Relaxed surfaces of Cu4AuZn (P21/m)

Miller indices refer to the conventional cell with roughly a = 4.6 Å, b = 4.4 Å, c = 8.0 Å, beta = 90.7°. A slab's termination, or an adsorbate's site, needn't be the most stable one. Unless it was free, the lattice is the bulk crystal's, which may come from another functional.

A (010) slab (4 Au, 16 Cu and 4 Zn atoms), relaxed in RPBE:
24
Lattice="4.6837 0 0 -0.0379 8.058 0 0 0 20.8079" pbc="T T F"
Zn 3.909 2.707 7.038
Au 1.531 6.711 7.049
Cu 3.921 0.004 7.127
Cu 1.505 1.38 7.142
Cu 1.551 3.981 7.174
Cu 3.867 5.322 7.167
Cu 0.752 0.017 9.299
Au 3.106 1.345 9.335
Cu 0.787 2.72 9.332
Cu 3.083 4.074 9.319
Zn 0.73 5.315 9.308
Cu 3.153 6.679 9.292
Cu 1.492 1.379 11.516
Zn 3.916 2.743 11.5
Cu 1.563 3.984 11.489
Cu 3.859 5.338 11.475
Au 1.539 6.713 11.473
Cu 3.894 8.041 11.509
Cu 0.779 2.736 13.641
Cu 3.094 4.077 13.634
Cu 3.141 6.678 13.666
Cu 0.725 8.054 13.681
Au 3.115 1.347 13.758
Zn 0.736 5.351 13.77

A (010) slab with H added as an adsorbate (8 Au, 32 Cu, 1 H and 8 Zn atoms), relaxed in RPBE with the first 24 atoms held:
49
Lattice="4.6458 8.058 0 -4.7215 8.058 0 0 0 20.8079" pbc="T T F"
Zn -0.774 2.707 5.788
Au -3.152 6.711 5.799
Au 1.531 6.711 5.799
Zn -0.812 10.765 5.788
Cu 1.551 3.981 5.924
Cu -0.817 5.322 5.917
Cu -0.801 8.062 5.877
Cu 3.883 8.062 5.877
Cu -3.217 9.438 5.892
Cu 1.467 9.438 5.892
Cu 1.513 12.039 5.924
Cu -0.854 13.38 5.917
Cu -1.53 6.679 8.042
Cu 3.153 6.679 8.042
Cu -3.97 8.075 8.049
Cu 0.714 8.075 8.049
Cu 0.787 2.72 8.082
Cu -1.601 4.074 8.069
Zn 0.73 5.315 8.058
Au -1.615 9.403 8.085
Au 3.068 9.403 8.085
Cu 0.749 10.778 8.082
Cu -1.639 12.132 8.069
Zn 0.692 13.373 8.058
Cu -0.823 5.343 10.21
Au -3.154 6.713 10.239
Au 1.559 6.705 10.246
Cu -0.853 13.392 10.185
Zn -0.768 2.747 10.25
Cu 1.585 3.987 10.269
Cu -0.787 8.038 10.256
Cu 3.894 8.032 10.283
Cu -3.226 9.444 10.263
Cu 1.46 9.427 10.261
Zn -0.808 10.809 10.283
Cu 1.511 12.044 10.259
Cu 0.785 2.75 12.381
Cu -1.582 4.071 12.376
Cu -1.542 6.703 12.416
Cu -3.918 8.099 12.412
Cu 0.729 8.055 12.421
Cu 0.78 10.766 12.375
Cu -1.62 12.167 12.433
Zn 0.696 5.357 12.496
Cu 3.154 6.681 12.457
Au -1.579 9.434 12.507
Au 3.101 9.398 12.499
Zn 0.783 13.403 12.517
H -0.963 13.452 13.4

A (010) slab with H added as an adsorbate (8 Au, 32 Cu, 1 H and 8 Zn atoms), relaxed in RPBE with the first 24 atoms held:
49
Lattice="4.6458 8.058 0 -4.7215 8.058 0 0 0 20.8079" pbc="T T F"
Zn -0.774 2.707 5.788
Au -3.152 6.711 5.799
Au 1.531 6.711 5.799
Zn -0.812 10.765 5.788
Cu 1.551 3.981 5.924
Cu -0.817 5.322 5.917
Cu -0.801 8.062 5.877
Cu 3.883 8.062 5.877
Cu -3.217 9.438 5.892
Cu 1.467 9.438 5.892
Cu 1.513 12.039 5.924
Cu -0.854 13.38 5.917
Cu -1.53 6.679 8.042
Cu 3.153 6.679 8.042
Cu -3.97 8.075 8.049
Cu 0.714 8.075 8.049
Cu 0.787 2.72 8.082
Cu -1.601 4.074 8.069
Zn 0.73 5.315 8.058
Au -1.615 9.403 8.085
Au 3.068 9.403 8.085
Cu 0.749 10.778 8.082
Cu -1.639 12.132 8.069
Zn 0.692 13.373 8.058
Zn -0.763 2.743 10.245
Cu 1.566 3.987 10.229
Cu -0.819 5.351 10.247
Au 1.54 6.724 10.244
Cu -0.783 8.05 10.236
Cu 1.528 12.046 10.228
Cu -0.853 13.395 10.213
Au -3.117 6.723 10.257
Cu 3.9 8.04 10.251
Cu -3.206 9.435 10.292
Cu 1.443 9.43 10.292
Zn -0.808 10.787 10.274
Cu 0.78 2.73 12.373
Cu -1.578 4.08 12.367
Cu 3.15 6.673 12.404
Cu -3.984 8.066 12.413
Cu 0.756 10.833 12.373
Cu -1.607 12.137 12.372
Zn 0.765 5.317 12.501
Cu -1.514 6.686 12.469
Cu 0.725 8.028 12.478
Au 3.066 9.409 12.487
Zn 0.708 13.426 12.523
Au -1.62 9.444 12.561
H -0.717 7.908 13.44

A (010) slab with H added as an adsorbate (8 Au, 32 Cu, 1 H and 8 Zn atoms), relaxed in RPBE with the first 24 atoms held:
49
Lattice="4.6458 8.058 0 -4.7215 8.058 0 0 0 20.8079" pbc="T T F"
Zn -0.774 2.707 5.788
Au -3.152 6.711 5.799
Au 1.531 6.711 5.799
Zn -0.812 10.765 5.788
Cu 1.551 3.981 5.924
Cu -0.817 5.322 5.917
Cu -0.801 8.062 5.877
Cu 3.883 8.062 5.877
Cu -3.217 9.438 5.892
Cu 1.467 9.438 5.892
Cu 1.513 12.039 5.924
Cu -0.854 13.38 5.917
Cu -1.53 6.679 8.042
Cu 3.153 6.679 8.042
Cu -3.97 8.075 8.049
Cu 0.714 8.075 8.049
Cu 0.787 2.72 8.082
Cu -1.601 4.074 8.069
Zn 0.73 5.315 8.058
Au -1.615 9.403 8.085
Au 3.068 9.403 8.085
Cu 0.749 10.778 8.082
Cu -1.639 12.132 8.069
Zn 0.692 13.373 8.058
Cu 1.562 3.986 10.198
Cu -0.811 5.326 10.25
Au -3.144 6.708 10.219
Au 1.547 6.697 10.244
Cu 1.521 12.039 10.219
Zn -0.752 2.745 10.28
Cu -0.786 8.038 10.254
Cu 3.897 8.05 10.255
Cu -3.23 9.448 10.292
Cu 1.448 9.435 10.266
Zn -0.824 10.809 10.28
Cu -0.873 13.382 10.267
Cu 0.804 2.767 12.433
Cu -1.649 4.1 12.364
Cu -1.562 6.68 12.416
Cu 3.165 6.732 12.402
Cu -3.946 8.07 12.415
Cu 0.755 8.057 12.429
Cu 0.732 10.807 12.377
Cu -1.653 12.158 12.443
Zn 0.683 5.412 12.544
Au -1.572 9.378 12.491
Au 3.091 9.445 12.498
Zn 0.679 13.429 12.531
H 1.593 3.983 13.383

A (010) slab with S added as an adsorbate (8 Au, 32 Cu, 1 S and 8 Zn atoms), relaxed in RPBE with the first 24 atoms held:
49
Lattice="4.6458 8.058 0 -4.7215 8.058 0 0 0 20.8079" pbc="T T F"
Zn -0.774 2.707 5.788
Au -3.152 6.711 5.799
Au 1.531 6.711 5.799
Zn -0.812 10.765 5.788
Cu 1.551 3.981 5.924
Cu -0.817 5.322 5.917
Cu -0.801 8.062 5.877
Cu 3.883 8.062 5.877
Cu -3.217 9.438 5.892
Cu 1.467 9.438 5.892
Cu 1.513 12.039 5.924
Cu -0.854 13.38 5.917
Cu -1.53 6.679 8.042
Cu 3.153 6.679 8.042
Cu -3.97 8.075 8.049
Cu 0.714 8.075 8.049
Cu 0.787 2.72 8.082
Cu -1.601 4.074 8.069
Zn 0.73 5.315 8.058
Au -1.615 9.403 8.085
Au 3.068 9.403 8.085
Cu 0.749 10.778 8.082
Cu -1.639 12.132 8.069
Zn 0.692 13.373 8.058
Zn -0.759 2.745 10.242
Cu 3.893 8.044 10.244
Zn -0.792 10.812 10.236
Cu 1.535 12.054 10.227
Cu -0.864 13.405 10.203
Cu 1.551 4.013 10.274
Cu -0.809 5.347 10.256
Au -3.111 6.717 10.251
Au 1.53 6.724 10.275
Cu -0.78 8.046 10.286
Cu -3.225 9.434 10.253
Cu 1.445 9.423 10.305
Cu -1.614 4.048 12.348
Cu 0.776 2.721 12.373
Cu 3.226 6.696 12.38
Cu -3.96 8.087 12.414
Cu 0.753 10.826 12.378
Cu -1.569 12.153 12.366
Cu -1.689 6.707 12.514
Cu 0.758 8.146 12.547
Au 3.103 9.421 12.499
Au -1.623 9.483 12.47
Zn 0.695 13.411 12.53
Zn 0.856 5.249 12.6
S -0.096 6.715 14.093

A (010) slab with S added as an adsorbate (8 Au, 32 Cu, 1 S and 8 Zn atoms), relaxed in RPBE with the first 24 atoms held:
49
Lattice="4.6458 8.058 0 -4.7215 8.058 0 0 0 20.8079" pbc="T T F"
Zn -0.774 2.707 5.788
Au -3.152 6.711 5.799
Au 1.531 6.711 5.799
Zn -0.812 10.765 5.788
Cu 1.551 3.981 5.924
Cu -0.817 5.322 5.917
Cu -0.801 8.062 5.877
Cu 3.883 8.062 5.877
Cu -3.217 9.438 5.892
Cu 1.467 9.438 5.892
Cu 1.513 12.039 5.924
Cu -0.854 13.38 5.917
Cu -1.53 6.679 8.042
Cu 3.153 6.679 8.042
Cu -3.97 8.075 8.049
Cu 0.714 8.075 8.049
Cu 0.787 2.72 8.082
Cu -1.601 4.074 8.069
Zn 0.73 5.315 8.058
Au -1.615 9.403 8.085
Au 3.068 9.403 8.085
Cu 0.749 10.778 8.082
Cu -1.639 12.132 8.069
Zn 0.692 13.373 8.058
Zn -0.767 2.745 10.224
Cu -0.819 5.341 10.194
Au 1.56 6.708 10.248
Cu -0.79 8.031 10.233
Cu 1.583 3.977 10.277
Au -3.16 6.701 10.258
Cu 3.882 8.031 10.282
Cu -3.24 9.427 10.254
Cu 1.445 9.432 10.255
Zn -0.823 10.812 10.282
Cu 1.515 12.047 10.273
Cu -0.858 13.39 10.265
Cu 0.768 2.724 12.373
Cu -1.532 4.058 12.363
Cu -1.494 6.693 12.397
Cu -3.957 8.12 12.403
Cu 0.721 8.068 12.416
Cu 0.752 10.747 12.37
Zn 0.692 5.347 12.502
Cu 3.053 6.745 12.522
Au -1.604 9.384 12.492
Au 3.073 9.437 12.49
Cu -1.687 12.089 12.493
Zn 0.929 13.409 12.608
S -0.813 13.441 14.097

A (010) slab with S added as an adsorbate (8 Au, 32 Cu, 1 S and 8 Zn atoms), relaxed in RPBE with the first 24 atoms held:
49
Lattice="4.6458 8.058 0 -4.7215 8.058 0 0 0 20.8079" pbc="T T F"
Zn -0.774 2.707 5.788
Au -3.152 6.711 5.799
Au 1.531 6.711 5.799
Zn -0.812 10.765 5.788
Cu 1.551 3.981 5.924
Cu -0.817 5.322 5.917
Cu -0.801 8.062 5.877
Cu 3.883 8.062 5.877
Cu -3.217 9.438 5.892
Cu 1.467 9.438 5.892
Cu 1.513 12.039 5.924
Cu -0.854 13.38 5.917
Cu -1.53 6.679 8.042
Cu 3.153 6.679 8.042
Cu -3.97 8.075 8.049
Cu 0.714 8.075 8.049
Cu 0.787 2.72 8.082
Cu -1.601 4.074 8.069
Zn 0.73 5.315 8.058
Au -1.615 9.403 8.085
Au 3.068 9.403 8.085
Cu 0.749 10.778 8.082
Cu -1.639 12.132 8.069
Zn 0.692 13.373 8.058
Zn -0.77 2.763 10.241
Cu 1.568 3.993 10.207
Au 1.556 6.727 10.198
Cu 1.444 9.453 10.242
Zn -0.814 10.805 10.241
Cu -0.821 5.371 10.257
Au -3.141 6.723 10.273
Cu -0.79 8.032 10.285
Cu 3.914 8.059 10.296
Cu -3.244 9.438 10.293
Cu 1.519 12.069 10.275
Cu -0.842 13.409 10.271
Cu 0.776 2.778 12.372
Cu -1.545 4.066 12.361
Cu 3.068 6.705 12.411
Cu 0.762 8.076 12.408
Cu 0.751 10.787 12.377
Cu -1.659 12.151 12.376
Zn 0.774 5.365 12.524
Cu -1.456 6.701 12.516
Cu -3.978 8.126 12.543
Au 3.072 9.44 12.491
Au -1.567 9.479 12.484
Zn 0.62 13.326 12.618
S -3.07 6.759 14.102
